Relaxed point defects in SrNb2Se4 (P212121)

Each is one defect in a periodic cell, named by the atoms that it adds and removes. Nearby atoms may have rearranged, and its site needn't be the most stable one. Unless it was free, the lattice is the bulk crystal's, which may come from another functional.

Nb in place of one Sr atom (Nb33Se64Sr15, charge +1, atomic moments summing to 1.7 μB), loosely relaxed in r2SCAN:
112
Lattice="0 0 -14.1477 12.2747 0 -7.0739 0 -15.5415 0" pbc="T T T"
Nb 11.777 -3.833 -20.325
Sr 8.817 -15.487 -18.574
Se 10.787 -13.296 -18.582
Se 10.738 -9.992 -18.571
Se 10.779 -5.517 -18.572
Nb 8.723 -3.87 -18.575
Se 10.79 -2.209 -18.56
Se 7.661 -13.311 -16.807
Nb 9.72 -11.67 -16.817
Se 7.722 -10.013 -16.784
Sr 5.753 -7.808 -16.794
Sr 11.924 -7.811 -16.794
Se 7.73 -5.523 -16.807
Nb 5.644 -3.882 -16.788
Nb 11.789 -3.854 -16.806
Se 7.691 -2.23 -16.803
Se 4.561 -2.221 -15.057
Se 4.535 -13.312 -15.038
Se 10.677 -13.314 -15.036
Nb 6.619 -11.672 -15.043
Se 4.576 -10.014 -15.024
Se 10.73 -10.022 -15.033
Se 4.602 -5.526 -15.018
Se 10.757 -5.528 -15.04
Nb 2.569 -3.856 -15.01
Nb 8.699 -3.883 -15.027
Se 10.698 -2.229 -15.04
Sr 6.513 -0.003 -15.037
Se 7.646 -13.33 -13.275
Nb 3.548 -11.686 -13.254
Nb 9.695 -11.667 -13.257
Se 1.477 -10.029 -13.272
Sr 9.557 -7.767 -13.276
Se 7.618 -5.498 -13.256
Nb 11.763 -3.857 -13.272
Nb 5.615 -3.833 -13.277
Se 7.691 -2.209 -13.271
Se 1.539 -13.36 -13.205
Se 7.594 -10.047 -13.243
Sr 3.438 -7.77 -13.247
Se 1.511 -5.472 -13.239
Se 1.574 -2.142 -13.226
Sr 8.832 -15.497 -11.503
Se 4.52 -13.438 -11.514
Se 10.799 -13.305 -11.506
Nb 0.515 -11.662 -11.494
Nb 6.6 -11.722 -11.494
Se 4.588 -10.043 -11.497
Se 10.727 -10.002 -11.499
Se 4.626 -5.491 -11.497
Se 10.758 -5.529 -11.501
Nb 8.718 -3.862 -11.501
Nb 2.599 -3.821 -11.498
Se 10.8 -2.225 -11.488
Se 4.67 -2.149 -11.487
Nb 2.695 -0.44 -11.477
Se 1.557 -13.388 -9.807
Nb 3.572 -11.713 -9.753
Se 7.694 -10.061 -9.754
Se 1.579 -2.162 -9.751
Se 7.659 -13.343 -9.723
Nb 9.715 -11.685 -9.745
Se 1.592 -10.045 -9.729
Sr 5.765 -7.815 -9.735
Sr 11.901 -7.8 -9.731
Se 1.6 -5.483 -9.746
Se 7.72 -5.509 -9.733
Nb 11.784 -3.874 -9.715
Nb 5.638 -3.85 -9.708
Se 7.706 -2.22 -9.72
Sr 0.399 -15.531 -7.998
Nb 0.498 -11.693 -7.998
Nb 6.617 -11.677 -7.976
Se 4.573 -10.02 -7.979
Se 10.722 -10.017 -7.969
Se 4.606 -5.528 -7.969
Nb 2.569 -3.859 -7.957
Se 10.702 -2.228 -7.964
Sr 6.518 -0.005 -7.96
Se 4.534 -13.319 -7.945
Se 10.676 -13.312 -7.947
Se 10.764 -5.525 -7.943
Nb 8.701 -3.883 -7.944
Se 4.562 -2.222 -7.948
Se 1.515 -13.312 -6.199
Se 7.648 -13.3 -6.188
Nb 3.558 -11.654 -6.191
Nb 9.695 -11.649 -6.187
Se 1.468 -10.023 -6.22
Se 7.608 -10.006 -6.215
Sr 3.44 -7.763 -6.198
Sr 9.585 -7.758 -6.186
Se 1.496 -5.499 -6.195
Se 7.631 -5.515 -6.185
Nb 5.625 -3.866 -6.198
Se 1.537 -2.204 -6.189
Se 7.68 -2.217 -6.187
Sr 2.695 -15.492 -4.427
Se 4.659 -13.289 -4.431
Nb 0.512 -11.649 -4.421
Nb 6.649 -11.634 -4.418
Se 4.59 -9.989 -4.426
Se 4.616 -5.529 -4.424
Nb 2.578 -3.863 -4.426
Se 4.662 -2.232 -4.415
Se 1.528 -13.319 -2.652
Nb 3.58 -11.668 -2.665
Se 1.549 -2.215 -2.652
Se 1.574 -10.028 -2.636
Se 1.593 -5.506 -2.646
Nb 0.494 -11.686 -0.879
Sr 0.404 -15.527 -0.848

Nb in place of one Sr atom (Nb33Se64Sr15, charge -1, atomic moments summing to 3.2 μB), relaxed in r2SCAN:
112
Lattice="0 0 -14.1477 12.2747 0 -7.0739 0 -15.5415 0" pbc="T T T"
Nb 11.771 -3.877 -20.343
Sr 8.832 -15.509 -18.595
Se 10.799 -13.293 -18.61
Se 10.721 -9.988 -18.589
Se 10.753 -5.527 -18.561
Nb 8.708 -3.866 -18.574
Se 10.803 -2.228 -18.568
Se 7.658 -13.328 -16.823
Nb 9.72 -11.679 -16.835
Se 7.721 -10.022 -16.811
Sr 5.765 -7.79 -16.808
Sr 11.888 -7.799 -16.808
Se 7.727 -5.519 -16.8
Nb 5.639 -3.883 -16.785
Nb 11.796 -3.872 -16.793
Se 7.683 -2.215 -16.799
Se 10.695 -13.325 -15.059
Nb 6.623 -11.671 -15.065
Se 4.587 -9.996 -15.059
Se 10.728 -10.025 -15.053
Se 4.527 -13.293 -15.047
Se 4.612 -5.538 -15.021
Se 10.74 -5.534 -15.04
Nb 2.537 -3.904 -15.003
Nb 8.69 -3.875 -15.021
Se 4.527 -2.243 -15.037
Se 10.704 -2.226 -15.04
Sr 6.471 -0.024 -15.031
Se 1.535 -13.278 -13.255
Se 7.646 -13.328 -13.288
Nb 9.7 -11.671 -13.283
Nb 3.542 -11.633 -13.282
Se 1.472 -9.971 -13.299
Se 7.61 -10.037 -13.279
Sr 3.463 -7.741 -13.266
Sr 9.56 -7.749 -13.284
Se 1.47 -5.563 -13.258
Se 7.608 -5.502 -13.258
Nb 11.752 -3.868 -13.27
Nb 5.602 -3.844 -13.255
Se 7.665 -2.202 -13.259
Se 1.56 -2.248 -13.217
Sr 8.829 -15.515 -11.502
Se 4.556 -13.345 -11.54
Se 10.795 -13.309 -11.526
Nb 6.623 -11.688 -11.504
Nb 0.517 -11.626 -11.53
Se 4.608 -9.998 -11.517
Se 10.729 -10.003 -11.524
Se 4.636 -5.539 -11.493
Se 10.741 -5.539 -11.503
Nb 2.573 -3.922 -11.508
Nb 8.705 -3.868 -11.5
Se 10.794 -2.235 -11.483
Se 4.587 -2.199 -11.449
Nb 3.16 -15.526 -10.609
Se 1.565 -13.342 -9.838
Nb 3.583 -11.657 -9.763
Nb 9.72 -11.682 -9.761
Se 7.711 -10.039 -9.761
Se 1.632 -2.223 -9.764
Se 7.659 -13.336 -9.739
Se 1.583 -10.013 -9.744
Sr 5.77 -7.798 -9.725
Sr 11.887 -7.798 -9.74
Se 1.583 -5.545 -9.722
Se 7.724 -5.522 -9.731
Nb 5.631 -3.886 -9.708
Nb 11.773 -3.893 -9.716
Se 7.683 -2.228 -9.722
Sr 0.447 -0.027 -8.071
Se 4.53 -13.291 -7.97
Se 10.7 -13.312 -7.969
Nb 0.508 -11.685 -8.012
Nb 6.621 -11.663 -7.993
Se 4.58 -9.994 -7.976
Se 10.709 -10.004 -7.986
Se 4.609 -5.56 -7.95
Se 10.74 -5.549 -7.958
Se 10.707 -2.235 -7.961
Sr 6.438 -0.027 -8.016
Nb 2.551 -3.907 -7.942
Nb 8.692 -3.888 -7.942
Se 4.54 -2.265 -7.942
Se 1.519 -13.32 -6.22
Se 7.645 -13.315 -6.219
Nb 9.693 -11.652 -6.211
Nb 3.554 -11.644 -6.204
Se 1.466 -10.016 -6.234
Se 7.611 -10.007 -6.225
Sr 3.43 -7.745 -6.189
Sr 9.585 -7.743 -6.193
Se 1.469 -5.528 -6.171
Se 7.624 -5.523 -6.175
Nb 5.62 -3.882 -6.183
Se 1.53 -2.219 -6.194
Se 7.663 -2.21 -6.195
Se 4.643 -13.298 -4.452
Sr 2.66 -15.516 -4.422
Nb 0.513 -11.654 -4.441
Nb 6.648 -11.648 -4.44
Se 4.6 -9.987 -4.442
Se 4.609 -5.538 -4.411
Nb 2.564 -3.875 -4.42
Se 4.648 -2.234 -4.409
Se 1.52 -13.319 -2.654
Nb 3.577 -11.662 -2.688
Se 1.577 -10.012 -2.676
Se 1.581 -5.536 -2.656
Se 1.538 -2.231 -2.632
Nb 0.495 -11.651 -0.903
Sr 0.464 -0.025 -0.737

Nb in place of one Sr atom (Nb33Se64Sr15, charge -3, atomic moments summing to 2 μB), loosely relaxed in r2SCAN:
112
Lattice="0 0 -14.1477 12.2747 0 -7.0739 0 -15.5415 0" pbc="T T T"
Nb 11.745 -3.883 -20.378
Sr 8.839 -15.515 -18.6
Se 10.734 -5.545 -18.585
Nb 8.687 -3.879 -18.604
Se 10.786 -2.247 -18.584
Se 10.813 -13.301 -18.537
Se 10.736 -9.991 -18.547
Se 7.685 -13.333 -16.784
Nb 9.729 -11.67 -16.777
Se 7.722 -10.018 -16.753
Sr 5.752 -7.794 -16.789
Sr 11.848 -7.793 -16.789
Se 7.707 -5.527 -16.824
Nb 5.62 -3.876 -16.8
Nb 11.773 -3.903 -16.802
Se 7.678 -2.226 -16.834
Se 10.685 -2.224 -15.062
Se 4.558 -13.373 -14.99
Se 10.714 -13.316 -14.999
Nb 6.637 -11.688 -15.01
Se 4.589 -10.032 -14.997
Se 10.725 -10.001 -15
Se 10.713 -5.552 -15.036
Se 4.587 -5.544 -15.042
Nb 2.519 -3.905 -15.036
Nb 8.669 -3.882 -15.036
Se 4.497 -2.201 -15.044
Sr 6.573 -0.049 -15.033
Sr 3.452 -7.745 -13.254
Se 1.448 -5.565 -13.291
Se 7.59 -5.516 -13.27
Nb 5.586 -3.851 -13.283
Nb 11.735 -3.871 -13.284
Se 7.652 -2.21 -13.266
Se 1.558 -13.37 -13.151
Se 7.664 -13.325 -13.237
Nb 3.575 -11.683 -13.204
Nb 9.706 -11.66 -13.228
Se 1.505 -10.03 -13.241
Se 7.615 -10.021 -13.245
Sr 9.553 -7.743 -13.232
Se 1.547 -2.236 -13.248
Nb 3.819 -15.366 -12.904
Se 4.523 -2.146 -11.566
Sr 8.819 -15.515 -11.497
Se 10.802 -13.311 -11.47
Nb 6.655 -11.662 -11.464
Se 4.61 -9.99 -11.476
Se 10.741 -10.001 -11.467
Se 4.609 -5.524 -11.51
Se 10.733 -5.543 -11.504
Nb 2.538 -3.91 -11.525
Nb 8.69 -3.864 -11.52
Se 10.781 -2.231 -11.498
Se 4.628 -13.318 -11.404
Nb 0.54 -11.64 -11.449
Se 7.678 -5.497 -9.758
Nb 5.593 -3.832 -9.759
Se 1.542 -2.259 -9.793
Se 1.571 -13.292 -9.723
Se 7.678 -13.327 -9.694
Nb 9.735 -11.678 -9.699
Nb 3.575 -11.64 -9.694
Se 1.588 -9.971 -9.688
Se 7.738 -10.011 -9.698
Sr 5.762 -7.789 -9.732
Sr 11.894 -7.803 -9.722
Se 1.566 -5.569 -9.747
Nb 11.759 -3.896 -9.733
Se 7.656 -2.2 -9.746
Sr 0.469 -0.031 -8.11
Nb 0.512 -11.653 -7.953
Se 10.703 -5.562 -7.985
Se 4.585 -5.533 -7.99
Nb 2.514 -3.896 -7.979
Nb 8.662 -3.879 -7.969
Se 4.501 -2.226 -7.976
Se 10.673 -2.233 -7.988
Sr 6.464 -0.021 -7.968
Se 4.541 -13.281 -7.913
Se 10.693 -13.336 -7.908
Nb 6.638 -11.657 -7.943
Se 4.601 -9.977 -7.915
Se 10.751 -10.02 -7.921
Se 1.522 -13.316 -6.183
Se 7.643 -13.315 -6.167
Nb 9.706 -11.661 -6.155
Se 1.479 -10.003 -6.153
Se 7.621 -10.01 -6.161
Sr 3.444 -7.731 -6.167
Sr 9.574 -7.745 -6.178
Se 1.458 -5.526 -6.197
Se 7.59 -5.531 -6.212
Nb 5.597 -3.862 -6.215
Se 1.508 -2.208 -6.214
Se 7.65 -2.201 -6.206
Nb 3.567 -11.64 -6.137
Sr 2.655 -15.518 -4.422
Se 4.656 -13.318 -4.401
Nb 0.525 -11.662 -4.374
Nb 6.644 -11.65 -4.377
Se 4.589 -9.986 -4.376
Se 4.607 -5.529 -4.431
Nb 2.552 -3.869 -4.44
Se 4.636 -2.223 -4.428
Se 1.571 -5.542 -2.684
Se 1.518 -2.223 -2.654
Se 1.533 -13.354 -2.607
Nb 3.585 -11.694 -2.626
Se 1.585 -10.04 -2.583
Nb 0.518 -11.707 -0.826
Sr 0.426 -0.044 -0.762

Nb in place of one Sr atom (Nb33Se64Sr15, charge -2, atomic moments summing to 3.8 μB), loosely relaxed in r2SCAN:
112
Lattice="0 0 -14.1477 12.2747 0 -7.0739 0 -15.5415 0" pbc="T T T"
Nb 11.751 -3.89 -20.366
Sr 8.847 -15.52 -18.58
Se 10.738 -5.549 -18.582
Nb 8.692 -3.887 -18.598
Se 10.79 -2.255 -18.575
Se 10.81 -13.291 -18.534
Se 10.727 -9.983 -18.547
Se 7.684 -13.33 -16.779
Nb 9.728 -11.666 -16.778
Se 7.719 -10.02 -16.757
Sr 5.747 -7.807 -16.773
Sr 11.861 -7.801 -16.787
Se 7.707 -5.536 -16.821
Nb 5.622 -3.895 -16.798
Nb 11.777 -3.908 -16.797
Se 7.679 -2.241 -16.825
Se 10.694 -2.237 -15.054
Se 4.553 -13.385 -15.026
Se 10.715 -13.31 -15.002
Nb 6.637 -11.677 -15.012
Se 4.583 -10.042 -14.989
Se 10.726 -10.003 -15
Se 4.592 -5.56 -15.042
Se 10.718 -5.555 -15.035
Nb 2.53 -3.919 -15.023
Nb 8.677 -3.894 -15.034
Se 4.516 -2.243 -15.038
Sr 6.545 -0.062 -15.033
Se 1.45 -5.574 -13.282
Se 7.601 -5.524 -13.267
Nb 5.587 -3.87 -13.275
Nb 11.736 -3.878 -13.277
Se 7.655 -2.23 -13.266
Se 1.516 -13.346 -13.153
Se 7.653 -13.317 -13.237
Nb 3.582 -11.702 -13.198
Nb 9.707 -11.659 -13.231
Se 1.516 -10.03 -13.239
Se 7.617 -10.015 -13.246
Sr 3.447 -7.744 -13.249
Sr 9.566 -7.75 -13.246
Se 1.558 -2.255 -13.238
Nb 3.653 -15.028 -13.092
Se 4.534 -2.167 -11.569
Sr 8.807 -15.515 -11.502
Se 10.794 -13.306 -11.472
Nb 6.656 -11.652 -11.456
Se 4.609 -9.996 -11.478
Se 10.739 -9.998 -11.47
Se 4.613 -5.543 -11.504
Se 10.732 -5.546 -11.499
Nb 2.549 -3.923 -11.524
Nb 8.692 -3.875 -11.511
Se 10.778 -2.24 -11.495
Se 4.648 -13.341 -11.367
Nb 0.528 -11.617 -11.433
Nb 5.59 -3.846 -9.764
Se 1.549 -2.273 -9.79
Se 1.573 -13.281 -9.729
Se 7.682 -13.32 -9.693
Nb 9.737 -11.672 -9.7
Nb 3.583 -11.63 -9.69
Se 1.596 -9.963 -9.68
Se 7.736 -10.011 -9.689
Sr 5.754 -7.799 -9.719
Sr 11.892 -7.806 -9.715
Se 1.571 -5.573 -9.741
Se 7.676 -5.502 -9.748
Nb 11.759 -3.9 -9.726
Se 7.657 -2.214 -9.746
Sr 0.475 -0.028 -8.125
Nb 0.513 -11.649 -7.955
Se 10.708 -5.556 -7.977
Se 4.587 -5.531 -7.988
Nb 2.516 -3.901 -7.974
Nb 8.666 -3.882 -7.963
Se 4.505 -2.236 -7.983
Se 10.687 -2.24 -7.977
Sr 6.458 -0.023 -7.983
Se 4.541 -13.277 -7.914
Se 10.704 -13.321 -7.912
Nb 6.638 -11.657 -7.938
Se 4.606 -9.979 -7.911
Se 10.748 -10.013 -7.921
Se 1.518 -13.312 -6.182
Se 7.652 -13.315 -6.167
Nb 9.708 -11.659 -6.152
Se 1.479 -10.001 -6.157
Se 7.624 -10.015 -6.159
Sr 3.44 -7.731 -6.181
Sr 9.571 -7.745 -6.183
Se 1.461 -5.531 -6.194
Se 7.596 -5.526 -6.212
Nb 5.6 -3.868 -6.215
Se 1.508 -2.216 -6.209
Se 7.655 -2.209 -6.203
Nb 3.562 -11.639 -6.146
Sr 2.655 -15.52 -4.397
Se 4.648 -13.308 -4.406
Nb 0.519 -11.654 -4.384
Nb 6.651 -11.653 -4.38
Se 4.596 -9.989 -4.383
Se 4.608 -5.538 -4.431
Nb 2.553 -3.881 -4.442
Se 4.635 -2.236 -4.424
Se 1.571 -5.545 -2.68
Se 1.526 -13.336 -2.614
Nb 3.575 -11.68 -2.635
Se 1.583 -10.025 -2.602
Se 1.529 -2.245 -2.647
Nb 0.516 -11.684 -0.846
Sr 0.46 -0.045 -0.755

Nb in place of one Se atom (Nb33Se63Sr16, charge +1), relaxed in r2SCAN:
112
Lattice="0 0 -14.1477 12.2747 0 -7.0739 0 -15.5415 0" pbc="T T T"
Nb 11.759 -3.875 -20.347
Sr 8.839 -15.518 -18.58
Se 10.828 -13.325 -18.567
Se 10.746 -10.027 -18.583
Se 10.755 -5.538 -18.581
Nb 8.722 -3.878 -18.575
Se 10.804 -2.236 -18.564
Se 7.67 -13.339 -16.804
Nb 9.736 -11.695 -16.817
Se 7.745 -10.035 -16.795
Sr 11.849 -7.756 -16.805
Se 7.744 -5.526 -16.808
Nb 5.657 -3.883 -16.781
Nb 11.783 -3.889 -16.792
Se 7.703 -2.231 -16.799
Sr 5.805 -7.775 -16.744
Nb 6.64 -11.679 -15.051
Se 4.55 -13.312 -15.033
Se 10.71 -13.316 -15.028
Se 4.591 -10.026 -15.04
Se 10.71 -10.02 -15.045
Se 4.614 -5.541 -15.028
Se 10.746 -5.541 -15.024
Nb 2.556 -3.902 -15.019
Nb 8.691 -3.897 -15.016
Se 4.55 -2.243 -15.034
Se 10.682 -2.248 -15.038
Sr 6.52 -0.043 -15.034
Se 1.536 -13.317 -13.261
Se 7.662 -13.324 -13.27
Nb 9.717 -11.672 -13.263
Se 1.482 -10.027 -13.274
Se 7.646 -10.027 -13.288
Sr 3.434 -7.73 -13.277
Se 1.48 -5.524 -13.251
Se 7.622 -5.533 -13.257
Nb 5.63 -3.87 -13.268
Nb 11.764 -3.865 -13.266
Se 1.539 -2.227 -13.268
Se 7.685 -2.222 -13.257
Nb 3.573 -11.651 -13.244
Sr 9.598 -7.743 -13.244
Se 4.676 -9.925 -11.568
Sr 2.716 -15.54 -11.544
Sr 8.848 -15.515 -11.501
Se 10.825 -13.314 -11.514
Nb 0.548 -11.655 -11.476
Nb 6.672 -11.649 -11.5
Se 10.736 -10.023 -11.481
Se 4.622 -5.526 -11.495
Se 10.773 -5.542 -11.494
Nb 2.578 -3.873 -11.502
Nb 8.728 -3.886 -11.508
Se 4.672 -2.232 -11.49
Se 10.807 -2.24 -11.478
Se 4.652 -13.259 -11.406
Se 7.619 -13.345 -9.727
Nb 9.716 -11.704 -9.738
Nb 3.584 -11.502 -9.743
Se 7.683 -10.081 -9.683
Se 1.532 -9.959 -9.725
Sr 5.784 -7.764 -9.746
Sr 11.903 -7.801 -9.712
Se 1.593 -5.525 -9.731
Se 7.738 -5.527 -9.736
Nb 5.65 -3.875 -9.714
Nb 11.787 -3.901 -9.71
Se 1.551 -2.224 -9.738
Se 7.715 -2.248 -9.739
Se 1.641 -13.339 -9.649
Se 10.681 -13.341 -7.956
Nb 6.448 -11.748 -7.975
Nb 0.5 -11.642 -7.97
Se 10.709 -10.042 -7.962
Se 10.746 -5.561 -7.951
Se 4.609 -5.525 -7.962
Nb 2.556 -3.875 -7.951
Se 4.547 -2.208 -7.966
Se 10.694 -2.248 -7.968
Sr 0.361 -0.073 -7.961
Sr 6.625 -0.101 -7.976
Nb 3.906 -13.368 -7.932
Se 4.585 -9.875 -7.95
Nb 8.7 -3.902 -7.946
Se 1.598 -13.324 -6.255
Se 7.604 -13.337 -6.204
Nb 9.7 -11.693 -6.185
Nb 3.527 -11.478 -6.176
Se 7.597 -10.08 -6.237
Se 1.408 -9.924 -6.207
Sr 9.545 -7.772 -6.194
Sr 3.455 -7.68 -6.153
Se 1.485 -5.506 -6.187
Se 7.617 -5.523 -6.181
Nb 5.625 -3.858 -6.199
Se 1.545 -2.21 -6.176
Se 7.693 -2.231 -6.182
Se 4.645 -13.261 -4.553
Nb 6.669 -11.653 -4.416
Nb 0.548 -11.644 -4.433
Se 4.663 -9.927 -4.376
Se 4.643 -5.523 -4.409
Nb 2.587 -3.875 -4.424
Se 4.675 -2.232 -4.405
Sr 2.714 -0.003 -4.378
Se 1.547 -13.323 -2.663
Nb 3.596 -11.668 -2.693
Se 1.601 -5.541 -2.662
Se 1.59 -10.031 -2.644
Se 1.555 -2.245 -2.647
Nb 0.491 -11.682 -0.898
Sr 0.387 -0.041 -0.89

Nb in place of one Se atom (Nb33Se63Sr16, charge -3), relaxed in r2SCAN:
112
Lattice="0 0 -14.1477 12.2747 0 -7.0739 0 -15.5415 0" pbc="T T T"
Nb 11.756 -3.861 -20.341
Sr 8.811 -15.479 -18.663
Se 10.83 -13.317 -18.595
Se 10.749 -10.013 -18.61
Se 10.738 -5.533 -18.585
Nb 8.71 -3.85 -18.595
Se 10.797 -2.219 -18.557
Se 7.721 -13.325 -16.807
Nb 9.783 -11.685 -16.812
Se 7.808 -10.006 -16.791
Sr 11.863 -7.819 -16.834
Se 7.759 -5.484 -16.809
Nb 5.657 -3.873 -16.784
Nb 11.778 -3.901 -16.791
Se 7.705 -2.199 -16.807
Sr 5.885 -7.764 -16.705
Nb 6.682 -11.657 -15.063
Se 4.588 -13.292 -15.04
Se 10.738 -13.346 -15.037
Se 4.649 -9.964 -15.043
Se 10.763 -10.006 -15.036
Se 10.739 -5.555 -15.033
Se 4.614 -5.526 -15.031
Nb 2.554 -3.88 -15.016
Nb 8.712 -3.868 -15.015
Se 4.565 -2.229 -15.024
Se 10.731 -2.232 -15.025
Sr 6.543 -0.003 -15.035
Se 1.565 -13.312 -13.28
Se 7.714 -13.318 -13.289
Nb 9.766 -11.675 -13.276
Nb 3.613 -11.612 -13.317
Se 1.477 -10.001 -13.304
Se 7.702 -10.022 -13.307
Sr 3.426 -7.729 -13.316
Se 1.473 -5.515 -13.26
Se 7.639 -5.527 -13.269
Nb 5.632 -3.878 -13.258
Nb 11.76 -3.899 -13.259
Sr 9.621 -7.764 -13.233
Se 1.546 -2.207 -13.242
Se 7.683 -2.211 -13.24
Se 4.75 -9.82 -11.685
Se 4.715 -13.328 -11.646
Nb 6.666 -11.64 -11.558
Se 10.826 -13.328 -11.497
Nb 0.55 -11.636 -11.509
Se 10.731 -10.02 -11.466
Se 4.624 -5.57 -11.495
Se 10.752 -5.55 -11.472
Nb 2.582 -3.896 -11.497
Nb 8.698 -3.891 -11.482
Se 4.666 -2.258 -11.461
Se 10.786 -2.251 -11.481
Sr 2.746 -15.497 -11.414
Sr 8.817 -15.495 -11.432
Nb 3.626 -11.56 -10.106
Se 1.575 -9.973 -9.756
Se 1.617 -13.324 -9.717
Se 7.574 -13.349 -9.734
Nb 9.689 -11.71 -9.746
Se 7.694 -10.049 -9.721
Sr 11.896 -7.83 -9.708
Se 1.574 -5.568 -9.749
Se 7.717 -5.578 -9.725
Nb 5.638 -3.94 -9.701
Nb 11.783 -3.894 -9.706
Se 1.566 -2.27 -9.715
Se 7.654 -2.24 -9.691
Sr 5.705 -7.909 -9.644
Sr 6.144 -15.423 -7.964
Se 10.666 -13.338 -7.952
Nb 3.728 -12.963 -7.959
Nb 0.506 -11.677 -7.969
Nb 6.521 -11.724 -7.989
Se 4.438 -10.186 -7.962
Se 10.691 -10.047 -7.971
Nb 8.683 -3.91 -7.951
Se 4.527 -2.331 -7.962
Se 10.685 -2.24 -7.969
Sr 0.529 -0.015 -7.966
Se 4.602 -5.61 -7.94
Se 10.747 -5.557 -7.945
Nb 2.547 -3.958 -7.94
Se 1.568 -13.33 -6.203
Se 7.551 -13.32 -6.204
Nb 9.664 -11.68 -6.188
Se 7.569 -10.03 -6.239
Se 1.407 -9.948 -6.162
Sr 3.473 -7.814 -6.158
Sr 9.546 -7.803 -6.206
Se 1.484 -5.57 -6.154
Se 7.631 -5.535 -6.172
Nb 5.617 -3.908 -6.194
Se 1.546 -2.262 -6.185
Se 7.641 -2.207 -6.238
Nb 3.532 -11.535 -5.838
Sr 2.741 -15.491 -4.513
Nb 0.535 -11.638 -4.392
Nb 6.665 -11.623 -4.369
Se 4.637 -5.554 -4.393
Nb 2.585 -3.899 -4.415
Se 4.662 -2.245 -4.424
Se 4.707 -13.306 -4.334
Se 4.709 -9.829 -4.297
Se 1.557 -2.225 -2.663
Se 1.581 -13.327 -2.64
Nb 3.637 -11.629 -2.625
Se 1.59 -10.013 -2.618
Se 1.59 -5.54 -2.639
Nb 0.488 -11.681 -0.899
Sr 0.406 -0.006 -0.885

Nb in place of one Se atom (Nb33Se63Sr16, charge -2, atomic moments summing to 1.8 μB), relaxed in r2SCAN:
112
Lattice="0 0 -14.1477 12.2747 0 -7.0739 0 -15.5415 0" pbc="T T T"
Nb 11.767 -3.864 -20.341
Sr 8.82 -15.486 -18.639
Se 10.824 -13.312 -18.582
Se 10.745 -10.009 -18.595
Se 10.75 -5.537 -18.584
Nb 8.715 -3.866 -18.585
Se 10.799 -2.228 -18.557
Se 7.683 -13.327 -16.817
Nb 9.746 -11.683 -16.816
Se 7.767 -10.014 -16.8
Sr 11.851 -7.8 -16.812
Se 7.748 -5.514 -16.808
Nb 5.659 -3.885 -16.781
Nb 11.781 -3.901 -16.792
Se 7.703 -2.215 -16.805
Sr 5.824 -7.791 -16.741
Nb 6.659 -11.662 -15.054
Se 4.569 -13.298 -15.033
Se 10.7 -13.325 -15.032
Se 4.613 -9.999 -15.039
Se 10.72 -10.007 -15.039
Se 10.741 -5.553 -15.028
Se 4.613 -5.539 -15.028
Nb 2.559 -3.885 -15.018
Nb 8.702 -3.883 -15.017
Se 4.566 -2.234 -15.031
Se 10.71 -2.243 -15.033
Sr 6.54 -0.008 -15.036
Se 1.555 -13.314 -13.257
Se 7.673 -13.315 -13.265
Nb 9.724 -11.666 -13.265
Nb 3.583 -11.627 -13.271
Se 1.48 -10.006 -13.286
Se 7.657 -10.013 -13.286
Sr 3.443 -7.749 -13.281
Se 1.486 -5.52 -13.259
Se 7.635 -5.527 -13.259
Nb 5.635 -3.875 -13.267
Nb 11.76 -3.886 -13.261
Sr 9.606 -7.759 -13.237
Se 1.553 -2.209 -13.247
Se 7.686 -2.211 -13.249
Se 4.682 -9.898 -11.587
Se 10.823 -13.311 -11.507
Se 4.668 -13.248 -11.48
Nb 0.546 -11.635 -11.491
Nb 6.679 -11.633 -11.501
Se 10.733 -10.009 -11.477
Se 4.628 -5.552 -11.5
Se 10.76 -5.543 -11.48
Nb 2.583 -3.889 -11.498
Nb 8.714 -3.881 -11.49
Se 4.675 -2.253 -11.473
Se 10.797 -2.237 -11.482
Sr 2.76 -15.508 -11.425
Sr 8.826 -15.488 -11.445
Nb 3.593 -11.552 -9.789
Se 1.576 -13.339 -9.689
Se 7.605 -13.332 -9.711
Nb 9.716 -11.697 -9.735
Se 1.556 -9.968 -9.729
Se 7.714 -10.044 -9.688
Sr 5.77 -7.833 -9.721
Sr 11.903 -7.819 -9.714
Se 1.582 -5.558 -9.745
Se 7.739 -5.549 -9.728
Nb 5.65 -3.919 -9.707
Nb 11.791 -3.889 -9.71
Se 1.561 -2.259 -9.72
Se 7.679 -2.236 -9.704
Sr 6.327 -15.491 -7.967
Se 10.692 -13.335 -7.955
Nb 0.484 -11.654 -7.975
Nb 6.497 -11.703 -7.979
Se 10.724 -10.037 -7.966
Se 4.61 -5.584 -7.956
Se 4.542 -2.302 -7.962
Se 10.7 -2.236 -7.965
Sr 0.451 -0.031 -7.963
Nb 3.699 -13.48 -7.944
Se 4.565 -9.953 -7.95
Se 10.756 -5.551 -7.949
Nb 2.552 -3.933 -7.946
Nb 8.699 -3.9 -7.946
Se 1.539 -13.327 -6.23
Se 7.589 -13.315 -6.221
Nb 9.695 -11.677 -6.194
Se 7.605 -10.034 -6.245
Se 1.422 -9.943 -6.204
Sr 3.464 -7.751 -6.161
Sr 9.565 -7.792 -6.205
Se 1.479 -5.548 -6.167
Se 7.635 -5.534 -6.179
Nb 5.626 -3.9 -6.197
Se 1.546 -2.248 -6.188
Se 7.66 -2.218 -6.214
Nb 3.542 -11.526 -6.128
Sr 2.756 -15.506 -4.51
Se 4.665 -13.25 -4.479
Nb 0.54 -11.626 -4.42
Nb 6.673 -11.63 -4.416
Se 4.67 -9.897 -4.364
Se 4.638 -5.548 -4.4
Nb 2.586 -3.892 -4.422
Se 4.673 -2.249 -4.418
Se 1.569 -13.323 -2.672
Nb 3.614 -11.646 -2.669
Se 1.566 -2.226 -2.663
Se 1.598 -10.012 -2.639
Se 1.595 -5.536 -2.648
Nb 0.507 -11.679 -0.9
Sr 0.422 -0.011 -0.891
